Relaxed structures: P63/mmc Ti2AlC(0001) on P63/mmc Ti(0001)

12 cells of Ti2AlC(0001) on 13 of Ti(0001), with [01-10] along [7-5-20]; the film is strained by −0.1% and −0.1% in the plane and +0.1% along its normal. The learned potential PET-MAD placed the film on the substrate, for up to three pairs of terminations. DFT then relaxed up to 6 Å on each side of the interface, with the rest of the substrate held and the rest of the film rigid, and the same atoms of each slab alone.

The interface (24 Al, 24 C and 113 Ti atoms), relaxed in r2SCAN+rVV10:
161
Lattice="-2.93 10.1498 0 -7.325 -7.6124 0 0 0 36" pbc="T T F"
Ti -7.334 -4.228 6.512
Ti -4.404 -4.228 6.512
Ti -8.799 -1.69 6.512
Ti -5.869 -1.69 6.512
Ti -2.939 -1.69 6.512
Ti -7.334 0.847 6.512
Ti -4.404 0.847 6.512
Ti -1.474 0.847 6.512
Ti -8.799 3.385 6.512
Ti -5.869 3.385 6.512
Ti -2.939 3.385 6.512
Ti -4.404 5.922 6.512
Ti -2.939 8.46 6.512
Ti -7.325 -5.922 8.683
Ti -5.86 -3.384 8.683
Ti -7.325 -0.847 8.683
Ti -4.395 -0.847 8.683
Ti -1.465 -0.847 8.683
Ti -8.79 1.691 8.683
Ti -5.86 1.691 8.683
Ti -2.93 1.691 8.683
Ti -7.325 4.228 8.683
Ti -4.395 4.228 8.683
Ti -1.465 4.228 8.683
Ti -5.86 6.765 8.683
Ti -2.93 6.765 8.683
Ti -7.325 -4.229 11.043
Ti -4.395 -4.229 11.043
Ti -8.79 -1.692 11.043
Ti -5.86 -1.692 11.043
Ti -2.93 -1.692 11.043
Ti -7.325 0.846 11.043
Ti -4.395 0.846 11.043
Ti -1.465 0.846 11.043
Ti -8.79 3.383 11.043
Ti -5.86 3.383 11.043
Ti -2.93 3.383 11.043
Ti -4.395 5.921 11.043
Ti -2.93 8.458 11.043
Ti -4.417 -0.836 13.349
Ti -7.327 -5.926 13.35
Ti -5.856 -3.377 13.373
Ti -1.484 -0.887 13.37
Ti -7.333 -0.812 13.36
Ti -8.831 1.687 13.371
Ti -5.899 1.732 13.369
Ti -2.923 1.697 13.371
Ti -7.328 4.249 13.376
Ti -4.382 4.225 13.351
Ti -1.43 4.249 13.368
Ti -5.877 6.752 13.373
Ti -2.917 6.75 13.366
Ti -1.47 0.775 15.546
Ti -4.435 0.913 15.533
Ti -7.271 -4.292 15.598
Ti -3.039 -1.707 15.58
Ti -5.904 -1.645 15.594
Ti -7.365 0.929 15.639
Ti -8.79 3.373 15.596
Ti -2.848 3.398 15.557
Ti -5.823 3.491 15.604
Ti -4.383 5.92 15.593
Ti -4.423 -4.212 15.669
Ti -8.738 -1.678 15.663
Ti -2.99 8.399 15.653
Ti -5.719 -5.396 18.139
Ti -4.99 -2.475 18.146
Ti -7.192 -0.353 18.145
Ti -9.376 1.788 18.143
Ti -5.75 5.586 18.143
Ti -2.81 6.435 18.137
Ti -7.939 -3.291 18.152
Ti -2.056 -1.6 18.16
Ti -4.266 0.496 18.176
Ti -1.325 1.369 18.172
Ti -6.473 2.614 18.162
Ti -3.555 3.48 18.169
C -6.945 -6.674 19.306
C -6.224 -3.722 19.316
C -3.289 -2.872 19.317
C -8.423 -1.606 19.301
C -5.487 -0.771 19.302
C -2.552 0.091 19.31
C -7.682 1.349 19.307
C -4.76 2.198 19.312
C -1.833 3.052 19.309
C -6.953 4.314 19.322
C -4.034 5.168 19.301
C -3.284 8.128 19.298
Ti -7.44 -4.985 20.454
Ti -4.51 -4.142 20.458
Ti -6.711 -2.029 20.452
Ti -3.776 -1.185 20.455
Ti -0.842 -0.337 20.454
Ti -8.906 0.084 20.453
Ti -5.977 0.926 20.456
Ti -3.046 1.781 20.456
Ti -8.173 3.046 20.454
Ti -5.246 3.895 20.457
Ti -2.316 4.745 20.454
Ti -4.507 6.857 20.452
Al -5.728 -5.411 22.724
Al -7.925 -3.297 22.724
Al -4.995 -2.451 22.724
Al -2.065 -1.605 22.724
Al -7.193 -0.336 22.724
Al -4.263 0.509 22.724
Al -1.333 1.355 22.724
Al -9.39 1.778 22.724
Al -6.46 2.624 22.724
Al -3.53 3.47 22.724
Al -5.728 5.584 22.724
Al -2.798 6.43 22.724
Ti -7.436 -4.991 24.974
Ti -4.506 -4.145 24.974
Ti -6.704 -2.031 24.974
Ti -3.774 -1.185 24.974
Ti -0.844 -0.339 24.974
Ti -8.901 0.084 24.974
Ti -5.971 0.929 24.974
Ti -3.041 1.775 24.974
Ti -8.169 3.044 24.974
Ti -5.239 3.89 24.974
Ti -2.309 4.736 24.974
Ti -4.506 6.85 24.974
C -6.948 -6.683 26.121
C -6.216 -3.723 26.121
C -3.285 -2.877 26.121
C -8.413 -1.609 26.121
C -5.483 -0.763 26.121
C -2.553 0.083 26.121
C -7.68 1.352 26.121
C -4.75 2.197 26.121
C -1.821 3.043 26.121
C -6.948 4.312 26.121
C -4.018 5.158 26.121
C -3.285 8.118 26.121
Ti -5.727 -5.415 27.284
Ti -7.925 -3.3 27.284
Ti -4.995 -2.454 27.284
Ti -2.065 -1.609 27.284
Ti -7.192 -0.34 27.284
Ti -4.262 0.506 27.284
Ti -1.332 1.352 27.284
Ti -9.39 1.775 27.284
Ti -6.46 2.621 27.284
Ti -3.53 3.466 27.284
Ti -5.727 5.581 27.284
Ti -2.797 6.427 27.284
Al -7.43 -4.993 29.518
Al -4.5 -4.147 29.518
Al -6.697 -2.032 29.518
Al -3.767 -1.187 29.518
Al -0.837 -0.341 29.518
Al -8.895 0.082 29.518
Al -5.965 0.928 29.518
Al -3.035 1.774 29.518
Al -8.162 3.043 29.518
Al -5.232 3.888 29.518
Al -2.302 4.734 29.518
Al -4.5 6.849 29.518

The strained slab of P63/mmc Ti2AlC(0001) alone (24 Al, 24 C and 48 Ti atoms), relaxed in r2SCAN+rVV10:
96
Lattice="-2.93 10.1498 0 -7.325 -7.6124 0 0 0 25.6" pbc="T T F"
Ti -5.744 -5.398 7.127
Ti -7.941 -3.284 7.126
Ti -5.011 -2.438 7.127
Ti -2.081 -1.592 7.127
Ti -7.209 -0.323 7.127
Ti -4.279 0.522 7.127
Ti -1.348 1.368 7.127
Ti -9.406 1.791 7.127
Ti -6.476 2.637 7.127
Ti -3.546 3.483 7.127
Ti -5.744 5.597 7.127
Ti -2.814 6.443 7.127
C -6.962 -6.668 8.248
C -6.23 -3.707 8.247
C -3.3 -2.861 8.247
C -8.428 -1.593 8.247
C -5.498 -0.747 8.248
C -2.567 0.099 8.247
C -7.695 1.368 8.247
C -4.765 2.214 8.247
C -1.835 3.059 8.247
C -6.963 4.328 8.247
C -4.032 5.174 8.247
C -3.3 8.134 8.247
Ti -7.453 -4.975 9.421
Ti -4.523 -4.13 9.421
Ti -6.72 -2.015 9.421
Ti -3.79 -1.169 9.421
Ti -0.86 -0.323 9.421
Ti -8.918 0.1 9.421
Ti -5.988 0.945 9.421
Ti -3.058 1.791 9.42
Ti -8.185 3.06 9.42
Ti -5.255 3.906 9.421
Ti -2.325 4.752 9.421
Ti -4.523 6.866 9.42
Al -5.737 -5.399 11.684
Al -7.935 -3.284 11.684
Al -5.005 -2.438 11.684
Al -2.075 -1.592 11.684
Al -7.202 -0.324 11.684
Al -4.272 0.522 11.684
Al -1.342 1.368 11.684
Al -9.4 1.791 11.684
Al -6.47 2.637 11.684
Al -3.54 3.482 11.684
Al -5.737 5.597 11.684
Al -2.807 6.443 11.684
Ti -7.446 -4.979 13.933
Ti -4.516 -4.133 13.933
Ti -6.713 -2.018 13.933
Ti -3.783 -1.172 13.933
Ti -0.853 -0.327 13.933
Ti -8.911 0.096 13.933
Ti -5.981 0.942 13.933
Ti -3.051 1.788 13.933
Ti -8.178 3.057 13.933
Ti -5.248 3.903 13.933
Ti -2.318 4.748 13.933
Ti -4.516 6.863 13.933
C -6.957 -6.671 15.08
C -6.225 -3.71 15.08
C -3.295 -2.865 15.08
C -8.422 -1.596 15.08
C -5.492 -0.75 15.08
C -2.562 0.096 15.08
C -7.69 1.364 15.08
C -4.76 2.21 15.08
C -1.83 3.056 15.08
C -6.957 4.325 15.08
C -4.027 5.171 15.08
C -3.295 8.131 15.08
Ti -5.737 -5.402 16.243
Ti -7.934 -3.287 16.243
Ti -5.004 -2.442 16.243
Ti -2.074 -1.596 16.243
Ti -7.202 -0.327 16.243
Ti -4.272 0.519 16.243
Ti -1.342 1.365 16.243
Ti -9.399 1.787 16.243
Ti -6.469 2.633 16.243
Ti -3.539 3.479 16.243
Ti -5.737 5.594 16.243
Ti -2.807 6.439 16.243
Al -7.439 -4.98 18.477
Al -4.509 -4.134 18.477
Al -6.707 -2.02 18.477
Al -3.777 -1.174 18.477
Al -0.847 -0.328 18.477
Al -8.904 0.095 18.477
Al -5.974 0.941 18.477
Al -3.044 1.787 18.477
Al -8.172 3.055 18.477
Al -5.242 3.901 18.477
Al -2.312 4.747 18.477
Al -4.509 6.861 18.477

The interface (24 Al, 24 C and 113 Ti atoms), relaxed in r2SCAN+rVV10:
161
Lattice="-2.93 10.1498 0 -7.325 -7.6124 0 0 0 35.84" pbc="T T F"
Ti -7.334 -4.228 6.546
Ti -4.404 -4.228 6.546
Ti -8.799 -1.69 6.546
Ti -5.869 -1.69 6.546
Ti -2.939 -1.69 6.546
Ti -7.334 0.847 6.546
Ti -4.404 0.847 6.546
Ti -1.474 0.847 6.546
Ti -8.799 3.385 6.546
Ti -5.869 3.385 6.546
Ti -2.939 3.385 6.546
Ti -4.404 5.922 6.546
Ti -2.939 8.46 6.546
Ti -7.325 -5.922 8.717
Ti -5.86 -3.384 8.717
Ti -7.325 -0.847 8.717
Ti -4.395 -0.847 8.717
Ti -1.465 -0.847 8.717
Ti -8.79 1.691 8.717
Ti -5.86 1.691 8.717
Ti -2.93 1.691 8.717
Ti -7.325 4.228 8.717
Ti -4.395 4.228 8.717
Ti -1.465 4.228 8.717
Ti -5.86 6.765 8.717
Ti -2.93 6.765 8.717
Ti -7.325 -4.229 11.076
Ti -4.395 -4.229 11.076
Ti -8.79 -1.692 11.076
Ti -5.86 -1.692 11.076
Ti -2.93 -1.692 11.076
Ti -7.325 0.846 11.076
Ti -4.395 0.846 11.076
Ti -1.465 0.846 11.076
Ti -8.79 3.383 11.076
Ti -5.86 3.383 11.076
Ti -2.93 3.383 11.076
Ti -4.395 5.921 11.076
Ti -2.93 8.458 11.076
Ti -2.924 1.717 13.348
Ti -7.382 -5.868 13.402
Ti -1.448 -0.859 13.416
Ti -7.247 -0.832 13.401
Ti -4.331 -0.85 13.391
Ti -8.808 1.671 13.412
Ti -5.841 1.675 13.351
Ti -7.368 4.17 13.389
Ti -4.429 4.214 13.352
Ti -1.499 4.285 13.383
Ti -5.888 6.681 13.406
Ti -2.937 6.779 13.414
Ti -5.86 -3.378 13.468
Ti -2.872 -1.916 15.613
Ti -8.63 -1.542 15.612
Ti -1.581 0.79 15.635
Ti -4.338 0.86 15.593
Ti -7.307 0.968 15.635
Ti -5.886 3.331 15.599
Ti -9.002 3.424 15.613
Ti -2.967 3.421 15.594
Ti -4.296 5.839 15.637
Ti -4.432 -4.416 15.668
Ti -7.463 -4.123 15.657
Ti -5.689 -1.622 15.669
Ti -2.928 8.445 15.697
Al -3.235 -0.538 17.915
Al -5.733 1.139 17.94
Al -2.533 2.058 17.936
Al -7.63 3.054 17.921
Al -4.915 4.374 17.942
Al -2.321 5.073 17.915
Al -6.373 -5.01 17.96
Al -4.215 -3.033 17.964
Al -7.003 -2.186 17.958
Al -0.308 -0.043 17.99
Al -8.649 0.273 17.988
Al -4.205 7.34 17.995
Ti -5.118 -0.472 20.191
Ti -4.39 2.518 20.189
Ti -1.436 3.383 20.188
Ti -6.613 4.645 20.193
Ti -6.55 -6.403 20.273
Ti -5.854 -3.403 20.253
Ti -2.906 -2.504 20.273
Ti -8.104 -1.296 20.267
Ti -2.154 0.426 20.252
Ti -7.319 1.632 20.253
Ti -3.696 5.502 20.253
Ti -2.924 8.441 20.274
C -3.904 0.831 21.348
C -6.093 2.944 21.35
C -3.17 3.784 21.348
C -5.358 -5.096 21.399
C -7.57 -2.984 21.396
C -4.635 -2.125 21.398
C -1.695 -1.266 21.417
C -6.825 -0.042 21.376
C -0.954 1.69 21.378
C -9.014 2.079 21.418
C -5.389 5.91 21.38
C -2.458 6.745 21.416
Ti -7.076 -4.671 22.529
Ti -4.145 -3.822 22.532
Ti -6.346 -1.71 22.529
Ti -3.421 -0.842 22.533
Ti -5.604 1.247 22.51
Ti -2.684 2.105 22.509
Ti -7.785 3.361 22.534
Ti -4.885 4.206 22.511
Ti -1.965 5.041 22.532
Ti -0.475 -0.01 22.554
Ti -8.538 0.393 22.554
Ti -4.157 7.175 22.555
Al -6.59 -6.361 24.803
Al -5.858 -3.401 24.803
Al -2.928 -2.555 24.803
Al -8.055 -1.287 24.803
Al -5.125 -0.441 24.803
Al -2.195 0.405 24.803
Al -7.323 1.674 24.803
Al -4.393 2.52 24.803
Al -1.463 3.365 24.803
Al -6.59 4.634 24.803
Al -3.66 5.48 24.803
Al -2.928 8.44 24.803
Ti -7.078 -4.67 27.062
Ti -4.148 -3.824 27.062
Ti -6.346 -1.71 27.062
Ti -3.416 -0.864 27.062
Ti -0.486 -0.018 27.062
Ti -8.543 0.405 27.062
Ti -5.613 1.251 27.062
Ti -2.683 2.096 27.062
Ti -7.811 3.365 27.062
Ti -4.881 4.211 27.062
Ti -1.951 5.057 27.062
Ti -4.148 7.171 27.062
C -5.369 -5.093 28.211
C -7.567 -2.979 28.211
C -4.637 -2.133 28.211
C -1.707 -1.287 28.211
C -6.834 -0.019 28.211
C -3.905 0.827 28.211
C -0.975 1.673 28.211
C -9.032 2.096 28.211
C -6.102 2.942 28.211
C -3.172 3.788 28.211
C -5.369 5.902 28.211
C -2.439 6.748 28.211
Ti -6.592 -6.362 29.363
Ti -5.86 -3.401 29.363
Ti -2.93 -2.556 29.363
Ti -8.057 -1.287 29.363
Ti -5.127 -0.441 29.363
Ti -2.197 0.405 29.363
Ti -7.325 1.674 29.363
Ti -4.395 2.519 29.363
Ti -1.465 3.365 29.363
Ti -6.592 4.634 29.363
Ti -3.662 5.48 29.363
Ti -2.93 8.44 29.363

The strained slab of P63/mmc Ti2AlC(0001) alone (24 Al, 24 C and 48 Ti atoms), relaxed in r2SCAN+rVV10:
96
Lattice="-2.93 10.1498 0 -7.325 -7.6124 0 0 0 25.6" pbc="T T F"
Al -7.069 -4.684 7.122
Al -4.139 -3.839 7.122
Al -6.337 -1.724 7.122
Al -3.407 -0.878 7.122
Al -0.477 -0.033 7.122
Al -8.534 0.39 7.122
Al -5.604 1.236 7.122
Al -2.674 2.082 7.122
Al -7.802 3.351 7.122
Al -4.872 4.196 7.122
Al -1.942 5.042 7.121
Al -4.139 7.157 7.122
Ti -6.579 -6.377 9.348
Ti -5.846 -3.417 9.348
Ti -2.916 -2.571 9.348
Ti -8.044 -1.303 9.348
Ti -5.114 -0.457 9.348
Ti -2.184 0.389 9.348
Ti -7.311 1.658 9.348
Ti -4.381 2.504 9.348
Ti -1.451 3.349 9.348
Ti -6.579 4.618 9.348
Ti -3.649 5.464 9.348
Ti -2.916 8.424 9.348
C -5.358 -5.109 10.51
C -7.556 -2.994 10.51
C -4.626 -2.148 10.51
C -1.696 -1.302 10.51
C -6.823 -0.034 10.51
C -3.893 0.812 10.51
C -0.963 1.658 10.51
C -9.021 2.081 10.51
C -6.091 2.927 10.51
C -3.161 3.772 10.51
C -5.358 5.887 10.51
C -2.428 6.733 10.51
Ti -7.07 -4.685 11.647
Ti -4.14 -3.84 11.647
Ti -6.337 -1.725 11.647
Ti -3.407 -0.879 11.647
Ti -0.477 -0.033 11.647
Ti -8.535 0.389 11.647
Ti -5.605 1.235 11.647
Ti -2.675 2.081 11.647
Ti -7.802 3.35 11.647
Ti -4.872 4.196 11.647
Ti -1.942 5.042 11.647
Ti -4.14 7.156 11.647
Al -6.583 -6.378 13.918
Al -5.851 -3.417 13.918
Al -2.921 -2.571 13.918
Al -8.048 -1.303 13.918
Al -5.118 -0.457 13.918
Al -2.188 0.389 13.918
Al -7.316 1.658 13.918
Al -4.386 2.503 13.918
Al -1.456 3.349 13.918
Al -6.583 4.618 13.918
Al -3.653 5.464 13.918
Al -2.921 8.424 13.918
Ti -7.071 -4.686 16.177
Ti -4.141 -3.841 16.177
Ti -6.339 -1.726 16.177
Ti -3.409 -0.88 16.177
Ti -0.479 -0.034 16.177
Ti -8.536 0.389 16.177
Ti -5.606 1.234 16.177
Ti -2.676 2.08 16.177
Ti -7.804 3.349 16.177
Ti -4.874 4.195 16.177
Ti -1.944 5.04 16.177
Ti -4.141 7.155 16.177
C -5.363 -5.11 17.326
C -7.56 -2.995 17.326
C -4.63 -2.149 17.326
C -1.7 -1.304 17.326
C -6.828 -0.035 17.326
C -3.898 0.811 17.326
C -0.968 1.657 17.326
C -9.025 2.08 17.326
C -6.095 2.926 17.326
C -3.165 3.771 17.326
C -5.363 5.886 17.326
C -2.433 6.732 17.326
Ti -6.585 -6.378 18.477
Ti -5.853 -3.418 18.477
Ti -2.923 -2.572 18.477
Ti -8.05 -1.303 18.477
Ti -5.12 -0.457 18.477
Ti -2.19 0.389 18.477
Ti -7.318 1.657 18.477
Ti -4.388 2.503 18.477
Ti -1.458 3.349 18.477
Ti -6.585 4.618 18.477
Ti -3.655 5.463 18.477
Ti -2.923 8.424 18.477
